Relaxed structures from a DFT study of the Al vacancy on Al-terminated CsCl-type ScAl(100)

They can include metastable forms and reference structures, such as a clean host or a free molecule. Learned potentials proposed many of the starting structures, and made any amorphous part.

A slab (Al35Sc27), relaxed in r2SCAN with the first 27 atoms held:
62
Lattice="10.111 0 0 0 10.111 0 0 0 25" pbc="T T F"
Al 0 0 6.5
Al 3.37 0 6.5
Al 6.741 0 6.5
Al 0 3.37 6.5
Al 3.37 3.37 6.5
Al 6.741 3.37 6.5
Al 0 6.741 6.5
Al 3.37 6.741 6.5
Al 6.741 6.741 6.5
Sc 1.685 1.685 8.185
Sc 5.056 1.685 8.185
Sc 8.426 1.685 8.185
Sc 1.685 5.056 8.185
Sc 5.056 5.056 8.185
Sc 8.426 5.056 8.185
Sc 1.685 8.426 8.185
Sc 5.056 8.426 8.185
Sc 8.426 8.426 8.185
Al 0 0 9.87
Al 3.37 0 9.87
Al 6.741 0 9.87
Al 0 3.37 9.87
Al 3.37 3.37 9.87
Al 6.741 3.37 9.87
Al 0 6.741 9.87
Al 3.37 6.741 9.87
Al 6.741 6.741 9.87
Sc 1.709 1.709 11.584
Sc 5.032 1.709 11.583
Sc 8.425 1.714 11.608
Sc 1.709 5.032 11.584
Sc 5.032 5.032 11.583
Sc 8.425 5.027 11.607
Sc 1.714 8.426 11.608
Sc 5.027 8.426 11.608
Sc 8.425 8.426 11.644
Al 0.081 0.082 13.303
Al 6.657 0.082 13.304
Al 0.081 6.659 13.301
Al 6.657 6.659 13.303
Al 3.372 0.081 13.372
Al 0.081 3.371 13.37
Al 3.373 3.37 13.405
Al 6.658 3.37 13.371
Al 3.372 6.659 13.371
Sc 8.426 1.652 14.949
Sc 8.425 5.089 14.947
Sc 1.651 8.425 14.947
Sc 8.426 8.426 14.858
Sc 5.089 8.426 14.953
Sc 1.729 1.73 15.207
Sc 5.012 1.729 15.212
Sc 1.73 5.012 15.207
Sc 5.012 5.013 15.211
Al 6.825 6.823 16.52
Al 10.03 6.822 16.517
Al 6.825 10.029 16.519
Al 10.03 10.029 16.517
Al 6.941 3.371 16.602
Al 9.912 3.372 16.599
Al 3.367 6.939 16.602
Al 3.367 9.912 16.601

A slab (Al35Sc27), relaxed in r2SCAN with the first 27 atoms held:
62
Lattice="10.111 0 0 0 10.111 0 0 0 25" pbc="T T F"
Al 0 0 6.5
Al 3.37 0 6.5
Al 6.741 0 6.5
Al 0 3.37 6.5
Al 3.37 3.37 6.5
Al 6.741 3.37 6.5
Al 0 6.741 6.5
Al 3.37 6.741 6.5
Al 6.741 6.741 6.5
Sc 1.685 1.685 8.185
Sc 5.056 1.685 8.185
Sc 8.426 1.685 8.185
Sc 1.685 5.056 8.185
Sc 5.056 5.056 8.185
Sc 8.426 5.056 8.185
Sc 1.685 8.426 8.185
Sc 5.056 8.426 8.185
Sc 8.426 8.426 8.185
Al 0 0 9.87
Al 3.37 0 9.87
Al 6.741 0 9.87
Al 0 3.37 9.87
Al 3.37 3.37 9.87
Al 6.741 3.37 9.87
Al 0 6.741 9.87
Al 3.37 6.741 9.87
Al 6.741 6.741 9.87
Sc 1.662 1.662 11.582
Sc 5.055 1.657 11.607
Sc 8.45 1.662 11.584
Sc 1.657 5.055 11.607
Sc 5.055 5.055 11.644
Sc 8.455 5.055 11.608
Sc 1.662 8.45 11.584
Sc 5.055 8.455 11.608
Sc 8.45 8.45 11.586
Al 3.287 3.287 13.304
Al 6.822 3.287 13.303
Al 3.287 6.822 13.303
Al 6.822 6.822 13.301
Al 0.003 0.003 13.405
Al 3.287 0.001 13.371
Al 6.822 0.003 13.37
Al 0.002 3.287 13.371
Al 0.003 6.822 13.37
Sc 5.054 1.718 14.95
Sc 5.055 5.056 14.855
Sc 8.393 5.056 14.946
Sc 5.056 8.393 14.947
Sc 1.718 5.054 14.95
Sc 1.643 1.643 15.214
Sc 8.47 1.641 15.21
Sc 1.641 8.47 15.212
Sc 8.47 8.47 15.207
Al 3.454 3.454 16.521
Al 6.658 3.454 16.517
Al 3.454 6.658 16.517
Al 6.659 6.659 16.516
Al 6.542 0 16.601
Al 10.109 3.571 16.602
Al -0.001 6.542 16.601
Al 3.571 10.11 16.602

A slab (Al35Sc27), relaxed in r2SCAN with the first 27 atoms held:
62
Lattice="10.111 0 0 0 10.111 0 0 0 25" pbc="T T F"
Al 0 0 6.5
Al 3.37 0 6.5
Al 6.741 0 6.5
Al 0 3.37 6.5
Al 3.37 3.37 6.5
Al 6.741 3.37 6.5
Al 0 6.741 6.5
Al 3.37 6.741 6.5
Al 6.741 6.741 6.5
Sc 1.685 1.685 8.185
Sc 5.056 1.685 8.185
Sc 8.426 1.685 8.185
Sc 1.685 5.056 8.185
Sc 5.056 5.056 8.185
Sc 8.426 5.056 8.185
Sc 1.685 8.426 8.185
Sc 5.056 8.426 8.185
Sc 8.426 8.426 8.185
Al 0 0 9.87
Al 3.37 0 9.87
Al 6.741 0 9.87
Al 0 3.37 9.87
Al 3.37 3.37 9.87
Al 6.741 3.37 9.87
Al 0 6.741 9.87
Al 3.37 6.741 9.87
Al 6.741 6.741 9.87
Sc 1.665 1.719 11.575
Sc 5.058 1.711 11.587
Sc 8.429 1.729 11.576
Sc 1.69 5.046 11.559
Sc 5.042 5.043 11.637
Sc 8.442 5.062 11.615
Sc 1.667 8.397 11.603
Sc 8.461 8.373 11.623
Sc 5.047 8.405 11.661
Al 3.269 0.099 13.21
Al 10.108 0.103 13.247
Al 6.861 0.053 13.289
Al 0.078 3.396 13.322
Al 3.257 3.356 13.363
Al 6.784 3.376 13.387
Al 3.212 6.614 13.433
Al 6.767 6.658 13.397
Al 0.132 6.598 13.455
Sc 4.999 1.583 14.815
Sc 5.021 8.467 14.901
Sc 1.666 8.643 14.884
Sc 8.653 1.772 15.044
Sc 8.497 8.456 14.95
Al 1.606 1.656 15.074
Sc 5.004 5.019 15.118
Sc 8.44 5.006 15.2
Sc 1.597 4.735 15.312
Al 6.845 0.078 16.416
Al 3.222 6.857 16.436
Al 3.308 0.082 16.526
Al 6.629 3.121 16.507
Al 0.152 6.887 16.488
Al 6.699 6.887 16.529
Al 3.52 3.06 16.613
Sc 0.104 10.012 16.984

A slab (Al35Sc27), relaxed in r2SCAN with the first 27 atoms held:
62
Lattice="10.111 0 0 0 10.111 0 0 0 25" pbc="T T F"
Al 0 0 6.5
Al 3.37 0 6.5
Al 6.741 0 6.5
Al 0 3.37 6.5
Al 3.37 3.37 6.5
Al 6.741 3.37 6.5
Al 0 6.741 6.5
Al 3.37 6.741 6.5
Al 6.741 6.741 6.5
Sc 1.685 1.685 8.185
Sc 5.056 1.685 8.185
Sc 8.426 1.685 8.185
Sc 1.685 5.056 8.185
Sc 5.056 5.056 8.185
Sc 8.426 5.056 8.185
Sc 1.685 8.426 8.185
Sc 5.056 8.426 8.185
Sc 8.426 8.426 8.185
Al 0 0 9.87
Al 3.37 0 9.87
Al 6.741 0 9.87
Al 0 3.37 9.87
Al 3.37 3.37 9.87
Al 6.741 3.37 9.87
Al 0 6.741 9.87
Al 3.37 6.741 9.87
Al 6.741 6.741 9.87
Sc 1.639 8.381 11.538
Sc 1.683 1.655 11.624
Sc 5.096 1.665 11.582
Sc 8.412 1.658 11.563
Sc 1.643 5.144 11.593
Sc 8.437 5.123 11.631
Sc 8.434 8.385 11.608
Sc 5.098 5.117 11.653
Sc 5.093 8.389 11.673
Al 3.294 3.446 13.12
Al 10.087 3.339 13.19
Al 3.265 9.958 13.221
Al 10.098 10.048 13.278
Al 6.883 0.017 13.44
Al 6.878 3.316 13.388
Al 6.877 6.808 13.505
Al 3.106 6.853 13.515
Al 0.157 6.862 13.595
Al 1.774 1.696 14.666
Sc 4.864 1.698 14.666
Sc 5 5.07 14.886
Sc 8.8 1.693 15.123
Sc 1.607 4.608 15.142
Sc 8.548 4.978 15.138
Sc 5.025 8.47 15.085
Sc 8.501 8.534 15.329
Sc 1.609 8.959 15.391
Al 6.612 3.219 16.342
Al 6.618 0.328 16.45
Al 3.189 6.685 16.385
Al 6.672 6.635 16.544
Al 0.264 6.723 16.473
Al 3.606 3.255 16.652
Al 3.603 0.34 16.768
Sc 1.238 1.841 17.328

A slab (Al35Sc27), relaxed in r2SCAN with the first 27 atoms held:
62
Lattice="10.111 0 0 0 10.111 0 0 0 25" pbc="T T F"
Al 0 0 6.5
Al 3.37 0 6.5
Al 6.741 0 6.5
Al 0 3.37 6.5
Al 3.37 3.37 6.5
Al 6.741 3.37 6.5
Al 0 6.741 6.5
Al 3.37 6.741 6.5
Al 6.741 6.741 6.5
Sc 1.685 1.685 8.185
Sc 5.056 1.685 8.185
Sc 8.426 1.685 8.185
Sc 1.685 5.056 8.185
Sc 5.056 5.056 8.185
Sc 8.426 5.056 8.185
Sc 1.685 8.426 8.185
Sc 5.056 8.426 8.185
Sc 8.426 8.426 8.185
Al 0 0 9.87
Al 3.37 0 9.87
Al 6.741 0 9.87
Al 0 3.37 9.87
Al 3.37 3.37 9.87
Al 6.741 3.37 9.87
Al 0 6.741 9.87
Al 3.37 6.741 9.87
Al 6.741 6.741 9.87
Sc 1.681 1.681 11.467
Sc 4.998 1.69 11.629
Sc 8.494 1.69 11.647
Sc 1.69 4.998 11.63
Sc 5.011 5.011 11.614
Sc 8.459 5.018 11.604
Sc 1.69 8.494 11.647
Sc 5.018 8.458 11.604
Sc 8.461 8.461 11.628
Al 6.726 0.026 13.246
Al 0.026 6.726 13.246
Al 6.724 3.396 13.292
Al 3.396 6.724 13.293
Al 6.698 6.698 13.327
Al 3.161 3.161 13.443
Al 3.177 0.227 13.478
Al 0.227 3.177 13.479
Al 0.266 0.266 13.56
Sc 8.514 5.029 14.91
Sc 5.03 8.514 14.909
Sc 8.52 8.52 14.905
Sc 8.33 1.673 14.991
Sc 1.673 8.33 14.991
Sc 5.146 1.709 15.058
Sc 4.931 4.93 15.094
Sc 1.709 5.146 15.058
Al 2.853 2.853 16.312
Al 3.198 0.113 16.356
Al 0.114 3.198 16.357
Al 6.774 6.774 16.376
Al 6.851 3.458 16.589
Al 9.994 6.827 16.561
Al 3.459 6.852 16.588
Al 6.826 9.995 16.561
Sc 0.196 0.195 16.793

A slab (Al35Sc27), relaxed in r2SCAN with the first 27 atoms held:
62
Lattice="10.111 0 0 0 10.111 0 0 0 25" pbc="T T F"
Al 0 0 6.5
Al 3.37 0 6.5
Al 6.741 0 6.5
Al 0 3.37 6.5
Al 3.37 3.37 6.5
Al 6.741 3.37 6.5
Al 0 6.741 6.5
Al 3.37 6.741 6.5
Al 6.741 6.741 6.5
Sc 1.685 1.685 8.185
Sc 5.056 1.685 8.185
Sc 8.426 1.685 8.185
Sc 1.685 5.056 8.185
Sc 5.056 5.056 8.185
Sc 8.426 5.056 8.185
Sc 1.685 8.426 8.185
Sc 5.056 8.426 8.185
Sc 8.426 8.426 8.185
Al 0 0 9.87
Al 3.37 0 9.87
Al 6.741 0 9.87
Al 0 3.37 9.87
Al 3.37 3.37 9.87
Al 6.741 3.37 9.87
Al 0 6.741 9.87
Al 3.37 6.741 9.87
Al 6.741 6.741 9.87
Sc 5.051 1.69 11.466
Sc 1.753 1.68 11.646
Sc 8.368 1.68 11.63
Sc 1.721 5.02 11.63
Sc 5.06 4.987 11.646
Sc 8.387 5.023 11.604
Sc 1.718 8.464 11.604
Sc 5.06 8.484 11.63
Sc 8.381 8.471 11.614
Al 10.096 3.344 13.245
Al 3.397 6.757 13.246
Al 6.767 6.758 13.293
Al 10.068 6.784 13.327
Al 10.095 10.084 13.293
Al 6.531 0.21 13.441
Al 3.597 0.193 13.479
Al 6.546 3.143 13.479
Al 3.635 3.105 13.559
Sc 1.78 4.961 14.907
Sc 8.402 4.966 14.906
Sc 1.773 8.45 14.908
Sc 1.588 1.698 14.99
Sc 5.043 5.152 14.99
Sc 8.515 1.66 15.059
Sc 5.081 8.336 15.06
Sc 8.3 8.552 15.096
Al 6.213 0.528 16.311
Al 3.476 0.168 16.358
Al 6.573 3.266 16.358
Al 0.032 6.707 16.375
Al 0.084 3.487 16.562
Al 6.83 6.624 16.587
Al 3.254 6.656 16.562
Al 0.115 10.023 16.588
Sc 3.573 3.168 16.786
